SrAgIn2Ge (I4mm)

This crystal was modelled from SrAuIn2Ge (I4mm; itself a constructed crystal) by replacing Au by Ag.

Our DFT code relaxed the cell in r2SCAN, with our DFT code's soft PAW datasets, plane waves to 500 eV, Gaussian smearing of 0.1 eV. A copy was also relaxed with PBEsol (our DFT code).

Computing times, on virtual CPUs of a shared AMD EPYC server
Method | k-points | One run
r2SCAN (our DFT code) | 9×9×9 | 76 s on 1 CPU
PBEsol (our DFT code) | 9×9×9 | 41 s on 1 CPU
MS-B86bl (VASP) | 9×9×9 | not given
r2SCAN+SOC (our DFT code) | 9×9×9 | 2.8 min on 1 CPU
HSE06 (our DFT code) | 7×7×7 | 57 s on 6 CPUs
One run is the wall time to compute the 5-atom cell from scratch, at fixed geometry with those k-points, plus any analysis of its bands, orbitals and charges, which differs between methods.

The plasma energy is the unscreened one, from the bands' slopes on the Fermi surface, which was sampled on a fine grid of its own, and not on the k-mesh. It is not the plasmon's energy, which is shifted by transitions between bands. Among metals that have been measured, Drude fits to optical data mostly come within 10% of such values for simple and noble metals. They are up to about 40% lower for transition metals and their compounds, and lower still for strongly correlated ones. The mean over directions is a root mean square, and can be far from the value in any one direction: here the values in the basal plane and along c differ by a factor of up to 2.3. The resistivity is only the part that phonons cause in a perfect, ordered crystal, by the Boltzmann equation with harmonic phonons and no thermal expansion. In tests, half of 74 compounds measured 1.1 to 2 times r2SCAN's value, or 1.2 to 2.1 times PBEsol's, in part from their defects. A quarter measured more, carbides often several times as much, and a few about a third less than was computed. The mean over directions is the inverse of the mean conductivity, and is near a polycrystal's value.

Property | r2SCAN | PBEsol
Formation energy (eV/atom) | −0.416 | −0.381
Volume per atom (Å³) | 24.86 | 24.16
Resistivity from phonons at 300 K (mean over directions), in μΩ cm | 16.6 | 16.2
Drude plasma energy (mean over directions), in eV | 4.10 | 4.29

It has no band gap in r2SCAN. It has none in HSE06 either.

At 0 K, r2SCAN finds no imaginary vibration in a supercell of 135 atoms.

data_SrAgIn2Ge
_symmetry_space_group_name_H-M 'I4mm'
_symmetry_Int_Tables_number 107
_cell_length_a 4.537
_cell_length_b 4.537
_cell_length_c 12.074
_cell_angle_alpha 90
_cell_angle_beta 90
_cell_angle_gamma 90
loop_
_atom_site_label
_atom_site_fract_x
_atom_site_fract_y
_atom_site_fract_z
Ge1 0 0 0.3999
Sr1 0 0 0.9993
In1 0 0.5 0.2507
Ag1 0 0 0.6122